Relaxed structures: amorphous Sb60Si7Te17S16

A learned potential made each cell by melting and quenching, and DFT then relaxed it at 0 K.

A cell of the glass, with its volume free (16 S, 60 Sb, 7 Si and 17 Te atoms), relaxed in r2SCAN+rVV10:
100
Lattice="14.6742 0 0 0 14.6742 0 0 0 14.6742" pbc="T T T"
Sb 4.784 1.992 0.107
Te 11.421 8.524 0.233
Sb 6.038 13.479 0.325
S 13.442 5.169 0.397
Sb 8.779 3.01 0.721
Sb 10.106 11.731 0.793
Sb 8.774 14.343 0.824
Sb 5.951 5.999 1.006
Te 6.444 10.788 1.093
Sb 1.966 2.827 1.295
Sb 1.173 5.676 1.37
Te 0.618 9.064 1.416
Si 9.926 6.968 1.528
Te 0.255 0.552 1.637
Sb 2.024 11.45 2.119
Sb 6.269 3.361 2.211
Sb 12.304 12.203 2.625
S 11.197 5.669 2.679
S 8.502 8.136 2.659
Sb 12.691 9.343 2.699
Te 3.79 6.033 2.914
Sb 4.364 9.93 2.919
S 11.61 0.725 3.308
Sb 7.634 14.254 3.456
Sb 13.152 2.672 3.551
Sb 8.366 11.497 3.946
Te 0.046 6.147 3.977
Sb 0.853 13.983 4.174
Sb 3.867 14.147 4.163
Te 2.546 2.787 4.322
Sb 1.804 8.486 4.257
Sb 9.562 1.527 4.424
S 8.234 5.092 4.436
Si 10.333 5.516 4.627
Si 8.272 7.239 4.62
Te 10.947 11.676 5.074
Sb 14.417 10.256 5.319
Sb 4.269 11.538 5.302
S 6.557 8.048 5.49
S 10.162 7.406 5.632
Sb 0.301 1.74 5.654
Te 11.788 3.916 5.841
Sb 2.697 5.272 5.822
Sb 6.236 2.258 5.928
Sb 6.923 11.732 6.466
Sb 9.599 14.533 6.754
Sb 4.045 0.64 6.852
Te 3.137 8.25 6.853
Sb 1.154 12.249 6.897
Te 5.165 4.618 7.134
Sb 13.624 8.144 7.06
Sb 12.253 0.778 7.5
Sb 7.498 9.015 7.691
Te 13.141 12.769 7.74
Te 0.717 4.778 7.919
Sb 8.304 2.146 7.965
S 11.896 9.241 8.486
Te 7.963 5.837 8.634
Sb 5.24 13.337 8.601
S 11.861 5.811 8.98
Sb 1.115 8.03 9.041
Sb 1.136 0.79 9.081
Sb 1.938 10.89 9.328
Sb 10.14 12.292 9.48
Sb 5.195 9.115 9.597
Sb 4.658 2.786 9.693
Sb 6.913 0.615 9.939
S 8.184 10.872 9.941
Si 10.003 5.767 10.032
Sb 4.043 6.452 9.995
Si 12.018 7.718 9.998
Sb 1.845 3.438 10.128
Sb 11.828 0.89 10.375
Sb 3.132 14.113 10.719
Sb 14.261 11.933 10.844
S 9.79 3.916 11.151
Sb 6.209 4.825 11.175
S 10.249 7.557 11.197
Sb 9.391 14.327 11.34
Sb 14.414 0.068 11.506
Te 13.979 8.06 11.468
Sb 11.616 10.925 11.542
S 13.386 4.415 11.567
Si 11.714 3.147 11.683
S 3.872 1.508 11.798
Sb 6.625 8.186 11.991
Sb 5.891 12.565 12.269
Sb 8.044 10.665 12.437
Sb 3.496 10.918 12.437
Sb 2.667 6.74 12.556
Te 7.255 2.157 13.188
S 0.926 2.787 13.568
Si 13.717 3.727 13.618
Sb 4.463 4.695 13.568
Sb 14.495 11.221 13.633
Sb 12.038 12.929 13.583
S 11.946 2.424 13.676
Sb 4.493 8.623 13.875
Sb 2.178 12.803 14.248
Te 8.883 5.709 14.292

A cell of the glass, with its volume free (16 S, 60 Sb, 7 Si and 17 Te atoms), relaxed in r2SCAN+rVV10:
100
Lattice="14.6808 0 0 0 14.6808 0 0 0 14.6808" pbc="T T T"
Sb 9.65 6.086 0.301
Te 4.272 6.081 0.372
Te 0.407 4.376 0.478
Sb 6.355 8.032 0.483
Sb 12.074 2.476 0.634
Sb 12.354 9.777 0.815
Te 6.78 13.18 0.804
Sb 14.407 14.155 0.913
Sb 9.502 13.72 1.121
Sb 4.538 10.204 1.228
Sb 2.144 8.583 1.386
Te 7.584 3.097 1.498
Te 3.85 1.211 1.632
Sb 13.447 6.431 1.688
Sb 2.083 12.721 1.744
Te 9.599 9.586 2.063
Sb 11.233 4.686 2.294
Te 0.68 10.602 2.861
Sb 1.891 3.924 3.039
Sb 6.285 0.874 3.119
Sb 11.969 13.035 3.205
Sb 4.586 5.656 3.316
Sb 6.958 7.505 3.29
Sb 0.064 1.797 3.53
Sb 2.353 0.043 3.799
Sb 11.431 1.082 4.061
Sb 2.684 7.727 4.076
Sb 0.255 5.975 4.164
Sb 5.279 9.603 4.307
Si 10.583 9.963 4.341
S 12.605 9.337 4.464
S 4.984 2.395 4.704
Sb 7.076 11.899 4.726
S 8.091 4.226 4.898
S 5.193 13.469 4.877
S 10.487 12.012 4.981
Sb 14.167 13.117 5.115
Te 8.926 0.431 5.236
Sb 3.247 11.89 5.732
Si 6.241 3.637 5.824
Sb 12.978 4.466 5.838
Sb 8.794 8.829 5.836
S 5.076 5.377 6.241
Si 8.811 2.728 6.305
Sb 0.114 2.25 6.361
Sb 10.31 6.507 6.497
Sb 13.041 10.832 6.527
Sb 12.599 0.392 6.603
Te 1.061 9.883 6.982
S 10.604 3.164 7.202
Te 5.133 8.567 7.316
Sb 1.527 6.481 7.447
Si 7.069 11.844 7.394
Sb 1.796 13.796 7.409
S 7.037 2.675 7.545
Sb 3.201 4.104 7.627
S 7.097 13.941 7.959
Te 12.278 7.838 8.058
S 3.854 0.244 8.212
Sb 4.662 11.195 8.192
Sb 8.993 10.276 8.308
Sb 13.745 5.406 8.469
Sb 8.524 5.786 8.696
S 10.411 13.774 9.188
Sb 1.539 11.591 9.318
Sb 7.207 8.233 9.378
Te 13.531 12.408 9.564
S 12.139 2.191 9.688
Si 8.345 14.123 9.661
Sb 4.475 5.554 9.875
Sb 2.532 7.75 9.885
Te 1.362 2.641 9.978
Si 3.249 0.806 10.153
S 8.573 1.509 10.278
Si 10.632 0.904 10.355
Sb 10.544 6.499 10.647
Sb 13.116 9.874 10.862
S 4.844 1.8 11.05
S 2.407 13.796 11.149
Sb 10.432 10.902 11.46
Te 6.252 10.811 11.649
Sb 13.573 1.564 11.74
Sb 2.804 4.295 11.892
Te 1.028 6.509 11.936
Sb 7.851 13.092 12.009
Te 6.84 4.837 12.177
S 11.179 0.422 12.367
Sb 9.293 8.454 12.405
Sb 9.812 4.399 12.602
Sb 12.84 4.075 13.031
Sb 5.921 0.353 13.06
Sb 3.866 10.849 13.109
Sb 13.809 12.928 13.085
Sb 14.63 10.235 13.312
Sb 3.335 13.764 13.513
Sb 11.764 7.602 13.729
Sb 11.226 11.982 14.035
Te 1.159 1.429 14.119
Sb 5.549 3.436 14.186
Sb 9.448 1.608 14.265

A cell of the glass, with its volume free (16 S, 60 Sb, 7 Si and 17 Te atoms), relaxed in r2SCAN+rVV10:
100
Lattice="14.739 0 0 0 14.739 0 0 0 14.739" pbc="T T T"
Si 7.041 10.291 0.062
Sb 10.47 1.927 0.226
Te 7.788 6.471 0.346
Sb 3.267 0.385 0.452
Sb 3.764 3.248 0.539
Si 3.834 8.986 0.504
Sb 12.014 11.934 0.624
Sb 0.112 11.522 0.771
Sb 11.598 5.123 1.064
S 8.762 10.553 1.232
Sb 7.554 2.603 1.413
S 5.591 9.703 1.5
S 2.354 9.202 1.913
Sb 7.687 14.345 1.904
Sb 11.561 7.915 2.042
Sb 0.41 3.253 2.12
Te 0.989 0.409 2.182
Sb 9.068 4.973 2.444
Sb 8.644 8.287 2.379
Sb 12.216 14.607 2.417
Te 0.049 6.416 2.697
Sb 2.914 6.692 3.221
Te 4.906 0.281 3.42
Sb 5.507 3.186 3.544
Sb 14.504 10.688 3.535
Sb 9.733 0.663 3.648
Sb 12.714 2.645 3.577
Sb 2.512 3.855 4.127
Te 6.033 6.106 4.097
Te 2.356 11.822 4.083
Sb 13.419 13.195 4.585
Te 10.123 10.584 4.701
Sb 13.075 5.685 4.85
Sb 2.605 0.921 4.854
Te 6.457 12.411 5.047
Sb 4.648 9.924 5.183
Te 9.429 3.608 5.377
S 7.061 8.832 5.742
Te 2.545 7.698 5.796
Si 11.366 12.397 5.964
Sb 13.667 1.508 6.087
Si 7.959 10.697 6.079
Sb 6.715 2.636 6.207
Sb 9.525 14.219 6.23
Sb 9.869 6.284 6.426
Sb 1.65 13.274 6.4
Sb 13.857 8.06 6.494
Sb 5.698 5.316 6.762
Sb 2.418 4.453 6.983
Sb 14.199 4.185 7.082
Te 3.824 1.954 7.342
Sb 0.043 10.782 7.338
Sb 11.068 1.66 7.394
S 4.156 10.434 7.538
Sb 4.266 12.911 7.596
Sb 11.316 8.751 7.677
Sb 7.611 6.998 8.121
S 8.698 10.967 8.115
Sb 12.165 11.451 8.312
Sb 11.07 4.95 8.795
Sb 14.676 6.921 9.022
S 7.175 14.083 8.996
Sb 14.369 14.163 9.397
Te 6.819 3.019 9.61
Si 7.624 12.106 9.577
Te 0.411 2.098 9.716
Sb 1.237 9.52 9.66
Te 11.513 0.022 9.766
Sb 3.237 6.194 10.084
Sb 12.056 7.383 10.115
Sb 8.529 5.187 10.225
Te 2.846 13 10.157
S 5.964 11.011 10.395
Sb 3.568 0.955 10.805
Sb 7.995 0.774 10.979
S 3.517 4.019 11.234
S 5.109 7.451 11.185
Sb 12.434 2.709 11.349
S 8.927 11.986 11.29
Sb 13.855 10.25 11.41
S 1.843 7.137 11.896
Sb 0.076 12.923 12.006
Si 7.178 11.057 12.122
Sb 9.71 3.188 12.533
Te 13.335 5.261 12.537
Si 3.69 7.867 12.688
Sb 5.731 0.521 12.788
Sb 1.545 1.099 12.891
Sb 12.131 13.477 12.895
S 7.435 9.141 13.024
Sb 1.9 3.959 13.142
Sb 10.551 5.868 13.265
S 3.493 9.903 13.328
Sb 6.143 3.25 13.594
Sb 13.177 1.256 13.815
S 6.446 12.102 13.842
Sb 14.48 9.045 14.019
Sb 11.6 9.215 14.203
Te 9.171 14.258 14.231
S 4.114 6.955 14.566

A cell of the glass, with its volume free (16 S, 60 Sb, 7 Si and 17 Te atoms), relaxed in r2SCAN+rVV10:
100
Lattice="14.7289 0 0 0 14.7289 0 0 0 14.7289" pbc="T T T"
Sb 4.501 8.009 0.005
Sb 8.305 14.376 0.107
Sb 2.728 2.422 0.284
Sb 6.592 10.835 0.325
Te 6.801 3.261 0.499
Sb 12.697 0.961 0.659
Sb 9.505 10.414 0.859
Sb 11.239 4.679 1.096
Sb 12.364 9.333 1.238
Sb 10.565 13.065 1.298
Te 1.907 0.015 1.613
Sb 0.588 4.226 1.597
Sb 8.964 6.104 2.232
Si 6.006 12.512 2.279
Sb 10.688 2.164 2.353
Te 0.511 8.602 2.42
S 5.379 14.533 2.448
Sb 7.594 1.072 2.583
S 4.207 11.367 2.84
Sb 13.33 12.502 2.917
Sb 14.277 0.55 3.016
S 3.57 6.088 2.973
S 6.39 8.619 3.14
Sb 13.017 5.407 3.277
Sb 11.164 7.669 3.323
Sb 9.602 10.508 3.849
S 4.066 2.787 4.001
Si 4.998 7.296 4.033
Sb 0.717 10.936 4.133
Si 7.594 12.171 4.052
Si 5.206 10.104 4.217
Si 4.105 4.803 4.625
S 8.416 14.033 4.602
Sb 11.953 3.171 4.852
S 6.028 5.683 4.981
Sb 9.303 4.364 5.078
Te 3.042 14.092 5.103
S 3.904 8.738 5.199
Sb 11.757 12.428 5.431
Sb 13.15 9.914 5.643
S 6.32 11.271 5.613
Si 3.091 1.772 5.702
S 1.114 2.604 5.735
Sb 8.491 8.755 6.1
Sb 6.175 0.811 6.234
S 3.176 5.418 6.465
S 14.444 5.562 6.599
Te 10.321 6.581 6.653
Sb 13.521 14.347 6.898
Si 1.4 4.331 6.977
Sb 1.297 12.847 7.009
Sb 7.882 3 7.239
S 4.247 2.018 7.428
Sb 10.209 1.431 7.668
Sb 12.721 4.188 7.814
Te 9.879 10.297 7.938
Sb 1.266 8.31 8.058
Te 14.141 10.471 8.253
Te 6.306 7.156 8.427
S 6.513 14.383 8.375
Sb 8.868 13.67 8.474
Te 3.563 9.803 8.564
Sb 14.512 2.015 8.743
S 1.607 3.826 9.01
S 2.036 13.93 9.105
Sb 8.624 5.756 9.248
Sb 11.854 8.131 9.431
Sb 5.115 4.743 9.46
Sb 12.604 13.645 9.607
Sb 10.524 2.892 10.118
Te 13.116 5.561 10.371
Sb 0.493 12.707 10.613
Sb 0.78 7.377 10.8
Sb 9.367 8.062 10.786
Sb 12.83 1.426 11.072
Sb 3.487 6.499 11.09
Sb 7.951 1.932 11.232
Sb 4.606 12.778 11.209
Sb 3.062 10.287 11.282
Te 8.971 13.962 11.288
Te 4.463 1.835 11.464
Te 6.969 4.939 11.556
Sb 13.122 9.57 11.73
Sb 5.375 8.717 12.038
Te 10.613 10.894 12.073
Sb 6.878 11.361 12.28
Sb 1.633 2.342 12.362
Sb 10.288 6.286 12.885
Sb 0.798 14.339 13.04
Sb 11.932 13.074 13.461
Sb 3.823 5.362 13.681
Te 3.321 13.123 13.707
Sb 12.757 7.546 13.76
Sb 9.102 2.262 13.875
Sb 0.978 6.007 14.037
Sb 5.138 1.006 14.058
Sb 13.816 3.274 14.103
Te 14.171 11.615 14.289
Te 8.276 7.395 14.496
Sb 1.681 8.821 14.524

A cell of the glass, with its volume free (16 S, 60 Sb, 7 Si and 17 Te atoms), relaxed in r2SCAN+rVV10:
100
Lattice="14.7703 0 0 0 14.7703 0 0 0 14.7703" pbc="T T T"
Te 11.282 7.084 0.241
Si 8.786 7.454 0.182
S 4.638 8.516 0.361
Sb 0.042 13.452 0.556
Sb 4.996 0.144 0.711
Sb 1.412 3 1.241
Sb 12.178 12.218 1.267
Sb 2.185 11.708 1.438
Sb 5.742 2.844 1.5
S 10.197 3.586 1.495
Si 8.008 9.784 1.483
S 6.397 11.15 1.759
S 1.949 7.412 1.867
S 8.24 14.127 2.02
Sb 13.526 9.741 2.098
Sb 12.408 2.758 2.155
S 7.96 7.747 2.152
Si 3.944 8.044 2.333
Sb 0.744 0.55 2.638
S 9.472 10.844 2.614
Si 7.859 12.257 2.888
Sb 3.347 13.96 2.887
Sb 3.483 2.838 3.226
Sb 13.653 5.219 3.194
S 5.1 6.512 3.243
S 4.007 9.841 3.471
Sb 0.363 11.547 3.663
Te 11.898 13.441 3.769
Sb 7.252 2.407 3.877
Sb 11.034 6.28 4.003
Sb 11.806 9.1 4.326
Sb 9.185 0.108 4.387
Sb 3.288 5.395 4.543
Te 10.951 2.606 4.734
S 7.425 12.667 4.923
Sb 2.113 9.73 5.051
Sb 0.206 3.712 5.317
Sb 6.858 9.19 5.522
Sb 7.695 5.141 5.552
Sb 5.213 1.606 5.691
Sb 13.284 1.433 5.908
Sb 13.858 7.829 5.866
Sb 3.619 11.91 6.237
Sb 9.031 10.924 6.411
Sb 5.074 4.381 6.607
Sb 11.706 6.085 6.826
Sb 14.014 12.37 6.815
Te 1.69 1.065 7.428
Te 7.522 1.25 7.429
Sb 7.29 7.227 7.559
Sb 3.059 7.835 7.57
Sb 0.553 5.267 7.716
Sb 5.137 9.925 7.707
Sb 10.578 14.321 7.735
Sb 8.789 3.755 7.85
Sb 9.971 8.209 7.771
Sb 13.478 9.716 7.965
Sb 11.883 2.06 8.323
Sb 1.658 11.996 8.271
Sb 2.692 3.543 8.72
Te 8.191 11.512 9.031
Sb 12.591 12.93 9.299
Sb 5.27 13.336 9.297
Sb 1.216 9.376 9.429
Sb 2.526 14.354 9.663
Te 4.144 6.334 9.793
Sb 13.55 4.55 9.886
Sb 13.77 0.722 10.108
Te 7.032 4.005 10.192
Sb 9.029 14.442 10.153
Si 9.774 7.982 10.389
Te 13.422 7.333 10.575
Te 4.184 11.132 10.725
S 7.676 7.968 10.958
S 10.219 5.981 11.061
Sb 1.191 3.416 11.209
Te 10.784 10.133 11.195
Si 8.098 5.934 11.449
Sb 10.024 2.195 11.531
Sb 1.926 6.146 11.616
Te 14.592 11.531 11.594
S 10.728 13.415 11.782
Sb 5.803 14.526 11.966
Te 4.297 2.676 12.077
Sb 12.254 0.773 12.616
Te 7.168 12.086 12.63
Sb 1.149 14.1 12.651
Sb 3.756 12.745 13.096
Sb 14.212 7.668 13.316
Sb 12.753 10.217 13.27
S 1.632 8.984 13.425
Te 8.538 1.327 13.747
S 3.051 5.716 13.784
Te 13.377 3.491 13.887
Te 7.427 5.574 13.891
Sb 9.335 13.352 13.903
Sb 10.708 4.411 13.994
Sb 2.832 1.408 14.069
S 8.451 9.431 14.201
Si 2.744 7.635 14.633

A cell of the glass, with its volume free (16 S, 60 Sb, 7 Si and 17 Te atoms), relaxed in r2SCAN+rVV10:
100
Lattice="14.7153 0 0 0 14.7153 0 0 0 14.7153" pbc="T T T"
Sb 12.235 11.577 0.086
Sb 8.497 6.31 0.245
Sb 3.191 13.983 0.242
Sb 10.027 13.548 0.361
Sb 5.696 3.167 0.542
Sb 2.822 3.611 0.548
Te 4.246 7.598 0.713
Te 9.027 2.263 1.51
Te 12.415 8.191 1.456
Sb 7.947 10.563 1.93
Sb 1.973 10.799 1.91
Sb 12.549 1.471 2.097
Sb 6.385 5.582 2.113
Sb 0.118 14.406 2.067
Sb 10.554 6.15 2.296
Sb 6.803 14.079 2.426
Sb 4.688 1.315 2.616
Sb 12.736 12.434 2.816
Sb 10.221 0.008 3.001
Sb 13.518 4.055 3.114
Sb 3.249 8.533 3.163
Sb 0.808 6.885 3.421
Sb 10.519 10.317 3.543
Sb 8.474 3.986 3.623
Sb 5.286 11.936 3.636
S 3.797 4.8 3.804
Sb 6.888 8.622 3.849
S 0.801 2.788 3.893
Sb 0.182 11.073 4.139
Te 9.484 7.761 4.647
Sb 13.509 8.603 4.622
Te 6.376 2.074 4.762
Si 2.035 4.168 4.917
Te 3.454 13.396 5.123
Te 11.748 4.555 5.437
Si 4.847 3.98 5.49
S 1.066 5.865 5.676
Sb 9.467 11.845 5.731
Sb 6.783 10.753 5.836
S 12.137 0.899 5.854
S 0.708 0.127 6.393
Te 3.965 8.275 6.393
S 3.12 3.119 6.458
Te 6.31 5.596 6.689
S 12.988 12.265 6.758
Sb 2.023 10.239 6.938
Si 12.382 2.727 6.982
Si 13.419 14.288 6.954
Sb 4.626 0.209 7.222
Te 14.398 8.728 7.36
Sb 10.589 9.809 7.49
S 14.387 3.27 7.604
S 7.51 2.273 7.943
S 6.627 13.65 7.934
Sb 9.291 4.192 8.037
Si 0.378 1.336 8.142
Sb 3.756 6.114 8.255
S 9.843 14.139 8.544
S 11.129 2.673 8.705
Sb 8.122 8.818 8.654
Si 7.954 0.409 8.786
Te 11.53 6.631 8.924
S 13.456 0.248 8.976
Sb 2.66 13.721 9.116
Sb 11.922 11.838 9.152
S 2.021 1.459 9.42
Te 3.172 10.573 9.571
Te 1.293 6.905 9.948
Sb 4.473 3.622 10.238
Sb 5.388 7.386 10.315
Sb 7.166 10.919 10.453
Si 9.805 14.056 10.7
Sb 8.402 4.849 10.798
Sb 12.901 5.033 10.841
Sb 9.578 7.496 10.768
Te 13.93 10.755 10.896
S 8.031 0.519 10.96
Sb 1.712 4.23 10.99
Sb 4.705 13.569 11.087
Sb 0.422 13.223 11.515
S 11.616 14.609 11.544
Sb 3.066 8.493 11.606
Te 9.65 11.672 11.558
Sb 10.682 3.485 11.922
Sb 4.905 1.502 12.195
Sb 5.506 5.313 12.31
Sb 12.558 7.194 12.779
Sb 6.616 9.237 12.769
Sb 2.869 12.058 12.806
Sb 2.306 1.498 13.318
Sb 2.695 5.706 13.303
Sb 11.638 1.01 13.957
Sb 13.893 13.842 14.099
Sb 11.474 4.981 14.274
Sb 9.011 9.086 14.429
Te 0.563 9.846 14.38
Sb 6.061 13.607 14.377
Te 14.085 3.837 14.549
Sb 0.059 6.869 14.662
Sb 5.265 10.846 14.713
